Relaxed structures: Pm-3m TmAu(110) on Cmcm ScGe(001)

6 cells of TmAu(110) on 5 of ScGe(001), with [1-10] along [010]; the film is strained by +1.4% and −4.8% in the plane and +2.1% along its normal. The learned potential PET-MAD placed the film on the substrate, for up to three pairs of terminations. DFT then relaxed up to 6 Å on each side of the interface, with the rest of the substrate held and the rest of the film rigid, and the same atoms of each slab alone.

The interface (30 Au, 35 Ge, 35 Sc and 30 Tm atoms), relaxed in r2SCAN+rVV10:
130
Lattice="0 10.0644 0 -10.0218 5.0322 0 0 0 38.4" pbc="T T F"
Ge -8.012 4.429 6.985
Ge -4.003 4.429 6.985
Ge -10.017 9.461 6.985
Ge -6.008 9.461 6.985
Ge -1.999 9.461 6.985
Sc -10.017 6.438 7.159
Sc -6.009 6.438 7.159
Sc -2 6.438 7.159
Sc -8.013 11.47 7.159
Sc -4.004 11.47 7.159
Sc -6.011 3.734 8.939
Sc -2.002 3.734 8.939
Sc -8.016 8.766 8.939
Sc -4.007 8.766 8.939
Sc -10.02 13.798 8.939
Ge -8.015 5.977 8.983
Ge -4.006 5.977 8.983
Ge -10.019 11.009 8.983
Ge -6.011 11.009 8.983
Ge -2.002 11.009 8.983
Ge -8.016 4.15 10.87
Ge -4.008 4.15 10.87
Sc -10.019 6.436 10.882
Sc -6.01 6.436 10.882
Sc -2.002 6.436 10.882
Ge -10.021 9.183 10.87
Ge -6.012 9.183 10.87
Ge -2.003 9.183 10.87
Sc -8.015 11.469 10.882
Sc -4.006 11.469 10.882
Sc -6.013 3.658 12.74
Sc -2.004 3.658 12.74
Ge -8.017 5.935 12.74
Ge -4.009 5.935 12.74
Ge 0 5.935 12.74
Sc -8.017 8.69 12.74
Sc -4.009 8.69 12.74
Sc 0 8.69 12.74
Ge -6.013 10.967 12.74
Ge -2.004 10.967 12.74
Sc 0.001 1.37 14.637
Ge -8.037 4.123 14.634
Ge -4.007 4.128 14.627
Sc -6.022 6.397 14.635
Sc -1.991 6.394 14.634
Ge -5.998 9.141 14.624
Ge -2.01 9.141 14.624
Ge -9.996 9.155 14.635
Sc -8.011 11.435 14.637
Sc -4.004 11.44 14.625
Sc -6.058 3.664 16.523
Sc -1.966 3.662 16.524
Ge -4.005 5.958 16.513
Sc -7.959 8.7 16.532
Sc -4.007 8.706 16.517
Sc -0.055 8.7 16.535
Ge -5.99 10.992 16.524
Ge -2.018 10.988 16.526
Ge -8.035 5.956 16.554
Ge -9.999 10.989 16.551
Ge -4.026 4.261 18.32
Sc -0.047 1.423 18.424
Ge -8.2 4.233 18.415
Sc -6.006 6.343 18.414
Sc -2.003 6.329 18.418
Ge -9.842 9.264 18.41
Ge -5.917 9.266 18.428
Ge -2.092 9.253 18.426
Sc -7.963 11.476 18.418
Sc -3.999 11.526 18.438
Tm -7.533 8.705 20.642
Tm -3.994 8.74 20.602
Tm -0.448 8.701 20.633
Au -2.188 1.151 20.707
Au -5.773 11.212 20.721
Tm -7.157 3.795 20.93
Tm -0.802 3.793 20.946
Tm -3.977 3.861 21.024
Au -9.04 6.203 21.061
Au -8.941 11.249 21.067
Au -5.695 6.346 21.176
Au -2.281 6.339 21.177
Au -5.697 8.939 23.135
Au -2.282 8.938 23.12
Tm -3.984 11.35 23.248
Tm -0.697 1.336 23.371
Au -8.986 8.982 23.369
Tm -7.269 11.416 23.374
Au -8.999 14.003 23.352
Au -5.643 3.979 23.503
Au -2.331 3.968 23.506
Tm -7.359 6.433 23.464
Tm -0.611 6.439 23.464
Tm -3.984 6.492 23.493
Au -2.311 1.325 25.89
Tm -7.322 3.841 25.89
Tm -3.982 3.841 25.89
Tm -0.641 3.841 25.89
Au -8.993 6.357 25.89
Au -5.652 6.357 25.89
Au -2.311 6.357 25.89
Tm -7.322 8.873 25.89
Tm -3.982 8.873 25.89
Tm -0.641 8.873 25.89
Au -8.993 11.389 25.89
Au -5.652 11.389 25.89
Tm -0.644 1.317 28.473
Tm -7.325 6.349 28.473
Tm -3.984 6.349 28.473
Tm -0.644 6.349 28.473
Tm -7.325 11.382 28.473
Tm -3.984 11.382 28.473
Au -5.652 3.833 28.656
Au -2.312 3.833 28.656
Au -8.993 8.865 28.656
Au -5.652 8.865 28.656
Au -2.312 8.865 28.656
Au -8.993 13.897 28.656
Au -2.316 1.323 30.916
Au -8.998 6.355 30.916
Au -5.657 6.355 30.916
Au -2.316 6.355 30.916
Au -8.998 11.387 30.916
Au -5.657 11.387 30.916
Tm -7.323 3.84 31.213
Tm -3.982 3.84 31.213
Tm -0.642 3.84 31.213
Tm -7.323 8.872 31.213
Tm -3.982 8.872 31.213
Tm -0.642 8.872 31.213

The strained slab of Pm-3m TmAu(110) alone (30 Au and 30 Tm atoms), relaxed in r2SCAN+rVV10:
60
Lattice="0 10.0644 0 -10.0218 5.0322 0 0 0 24" pbc="T T F"
Tm -7.318 3.819 6.937
Tm -3.977 3.817 6.936
Tm -0.637 3.819 6.937
Tm -7.318 8.849 6.936
Tm -0.637 8.849 6.937
Tm -3.977 8.851 6.937
Au -2.306 1.301 7.134
Au -8.99 6.333 7.134
Au -5.647 6.333 7.134
Au -2.308 6.333 7.134
Au -8.987 11.366 7.134
Au -5.649 11.366 7.134
Au -5.647 3.816 9.411
Au -2.308 3.816 9.411
Au -8.987 8.848 9.411
Au -5.648 8.848 9.411
Au -2.306 8.848 9.411
Au -8.989 13.88 9.411
Tm -0.637 1.302 9.498
Tm -7.318 6.332 9.497
Tm -3.977 6.334 9.498
Tm -0.637 6.332 9.497
Tm -7.318 11.366 9.498
Tm -3.977 11.365 9.497
Au -2.306 1.305 11.987
Tm -7.317 3.821 11.987
Tm -3.976 3.821 11.987
Tm -0.636 3.821 11.987
Au -8.987 6.337 11.987
Au -5.647 6.337 11.987
Au -2.306 6.337 11.987
Tm -7.317 8.853 11.987
Tm -3.976 8.853 11.987
Tm -0.636 8.853 11.987
Au -8.987 11.369 11.987
Au -5.647 11.369 11.987
Tm -0.638 1.297 14.57
Tm -7.319 6.329 14.57
Tm -3.979 6.329 14.57
Tm -0.638 6.329 14.57
Tm -7.319 11.361 14.57
Tm -3.979 11.361 14.57
Au -5.647 3.813 14.754
Au -2.306 3.813 14.754
Au -8.987 8.845 14.754
Au -5.647 8.845 14.754
Au -2.306 8.845 14.754
Au -8.987 13.877 14.754
Au -2.311 1.302 17.013
Au -8.992 6.334 17.013
Au -5.652 6.334 17.013
Au -2.311 6.334 17.013
Au -8.992 11.367 17.013
Au -5.652 11.367 17.013
Tm -7.317 3.819 17.311
Tm -3.977 3.819 17.311
Tm -0.636 3.819 17.311
Tm -7.317 8.852 17.311
Tm -3.977 8.852 17.311
Tm -0.636 8.852 17.311
